Relaxed structures: Nb4Si4BiSb3

In Nb4Si4BiSb3, every Si atom was replaced by Ga, Ge, Sn or Pb. Each began in the structure of Nb4Si4BiSb3, and the atoms and the lattice relaxed within its symmetry.

Nb4Ga4BiSb3 (I4mm), relaxed in PBEsol (VASP):
{"group": "I4mm", "cell": {"a": 5.253, "c": 16.624}, "sites": [["Bi", "2a", 0, 0, 0.0589], ["Ga", "8c", 0.2499, 0.2499, 0.2502], ["Nb", "2a", 0, 0, 0.3774], ["Nb", "2a", 0, 0, 0.8759], ["Nb", "4b", 0, 0.5, 0.1241], ["Sb", "2a", 0, 0, 0.5603], ["Sb", "4b", 0, 0.5, 0.4393]]}

Nb4Ge4BiSb3 (I4mm), relaxed in PBEsol (VASP):
{"group": "I4mm", "cell": {"a": 5.258, "c": 16.467}, "sites": [["Bi", "2a", 0, 0, 0.0568], ["Ge", "8c", 0.2496, 0.2496, 0.2501], ["Nb", "2a", 0, 0, 0.3726], ["Nb", "2a", 0, 0, 0.8713], ["Nb", "4b", 0, 0.5, 0.1288], ["Sb", "2a", 0, 0, 0.5578], ["Sb", "4b", 0, 0.5, 0.4417]]}

Nb4Sn4BiSb3 (I4mm), relaxed in PBEsol (VASP):
{"group": "I4mm", "cell": {"a": 5.56, "c": 16.778}, "sites": [["Bi", "2a", 0, 0, 0.056], ["Nb", "2a", 0, 0, 0.3804], ["Nb", "2a", 0, 0, 0.8788], ["Nb", "4b", 0, 0.5, 0.1206], ["Sb", "2a", 0, 0, 0.5561], ["Sb", "4b", 0, 0.5, 0.4437], ["Sn", "8c", 0.2499, 0.2499, 0.25]]}

Nb4Pb4BiSb3 (I4mm), relaxed in PBEsol (VASP):
{"group": "I4mm", "cell": {"a": 5.707, "c": 16.934}, "sites": [["Bi", "2a", 0, 0, 0.0563], ["Nb", "2a", 0, 0, 0.3843], ["Nb", "2a", 0, 0, 0.8825], ["Nb", "4b", 0, 0.5, 0.1166], ["Pb", "8c", 0.2499, 0.2499, 0.25], ["Sb", "2a", 0, 0, 0.5562], ["Sb", "4b", 0, 0.5, 0.4437]]}

Nb4Ga4BiSb3 (I4mm), held on the lattice of Nb4Si4BiSb3, relaxed in r2SCAN (VASP):
{"group": "I4mm", "cell": {"a": 5.193, "c": 16.542}, "sites": [["Bi", "2a", 0, 0, 0.0585], ["Ga", "8c", 0.2499, 0.2499, 0.2502], ["Nb", "2a", 0, 0, 0.3771], ["Nb", "2a", 0, 0, 0.8757], ["Nb", "4b", 0, 0.5, 0.1244], ["Sb", "2a", 0, 0, 0.5598], ["Sb", "4b", 0, 0.5, 0.4396]]}

Nb4Ga4BiSb3 (I4mm), held on the lattice of Nb4Si4BiSb3, relaxed in PBEsol (VASP):
{"group": "I4mm", "cell": {"a": 5.155, "c": 16.422}, "sites": [["Bi", "2a", 0, 0, 0.0582], ["Ga", "8c", 0.2499, 0.2499, 0.2502], ["Nb", "2a", 0, 0, 0.3772], ["Nb", "2a", 0, 0, 0.8758], ["Nb", "4b", 0, 0.5, 0.1242], ["Sb", "2a", 0, 0, 0.5594], ["Sb", "4b", 0, 0.5, 0.44]]}
